Relaxed crystal structures

HoHCl2 (P63/mmc), relaxed in r2SCAN+rVV10:
{"group": "P6_3/mmc", "cell": {"a": 3.689, "c": 12.933}, "sites": [["Ho", "2b", 0, 0, 0.25], ["H", "2c", "1/3", "2/3", 0.25], ["Cl", "4f", "1/3", "2/3", 0.6152]]}

InCl2F (Immm), relaxed in r2SCAN+rVV10:
{"group": "Immm", "cell": {"a": 3.649, "b": 4.182, "c": 11.602}, "sites": [["In", "2a", 0, 0, 0], ["F", "2d", 0, 0.5, 0], ["Cl", "4j", 0.5, 0, 0.1489]]}

AlHCl2 (Immm), relaxed in r2SCAN+rVV10:
{"group": "Immm", "cell": {"a": 3.336, "b": 3.423, "c": 12.031}, "sites": [["Al", "2a", 0, 0, 0], ["H", "2d", 0, 0.5, 0], ["Cl", "4j", 0.5, 0, 0.1335]]}

HfOCl2 (Immm), relaxed in r2SCAN+rVV10:
{"group": "Immm", "cell": {"a": 3.715, "b": 3.926, "c": 11.807}, "sites": [["Hf", "2a", 0, 0, 0], ["O", "2d", 0.5, 0, 0.5], ["Cl", "4j", 0.5, 0, 0.1469]]}

LiAgCl2 (R-3m), relaxed in r2SCAN+rVV10:
{"group": "R-3m", "cell": {"a": 3.714, "c": 18.85}, "sites": [["Ag", "3a", 0, 0, 0], ["Li", "3b", 0, 0, 0.5], ["Cl", "6c", 0, 0, 0.2419]]}

LiAgCl2 (Fd-3m), relaxed in r2SCAN+rVV10:
{"group": "Fd-3m", "origin": 2, "cell": {"a": 10.641}, "sites": [["Ag", "16c", 0, 0, 0], ["Li", "16d", 0.5, 0.5, 0.5], ["Cl", "32e", 0.2577, 0.2577, 0.2577]]}

GaCl2F (Immm), relaxed in r2SCAN+rVV10:
{"group": "Immm", "cell": {"a": 3.373, "b": 3.836, "c": 11.716}, "sites": [["Ga", "2a", 0, 0, 0], ["F", "2d", 0, 0.5, 0], ["Cl", "4j", 0.5, 0, 0.1388]]}

AgHCl2 (R3m), relaxed in r2SCAN+rVV10:
{"group": "R3m", "cell": {"a": 4.081, "c": 17.969}, "sites": [["Ag", "3a", 0, 0, 0], ["H", "3a", 0, 0, 0.5016], ["Cl", "3a", 0, 0, 0.4232], ["Cl", "3a", 0, 0, 0.5994]]}

NaHCl2 (R-3m), relaxed in r2SCAN+rVV10:
{"group": "R-3m", "cell": {"a": 4.157, "c": 17.74}, "sites": [["Na", "3a", 0, 0, 0], ["H", "3b", 0, 0, 0.5], ["Cl", "6c", 0, 0, 0.4127]]}

NaTlCl2 (R-3m), relaxed in r2SCAN+rVV10:
{"group": "R-3m", "cell": {"a": 4.098, "c": 21.768}, "sites": [["Tl", "3a", 0, 0, 0], ["Na", "3b", 0, 0, 0.5], ["Cl", "6c", 0, 0, 0.2367]]}
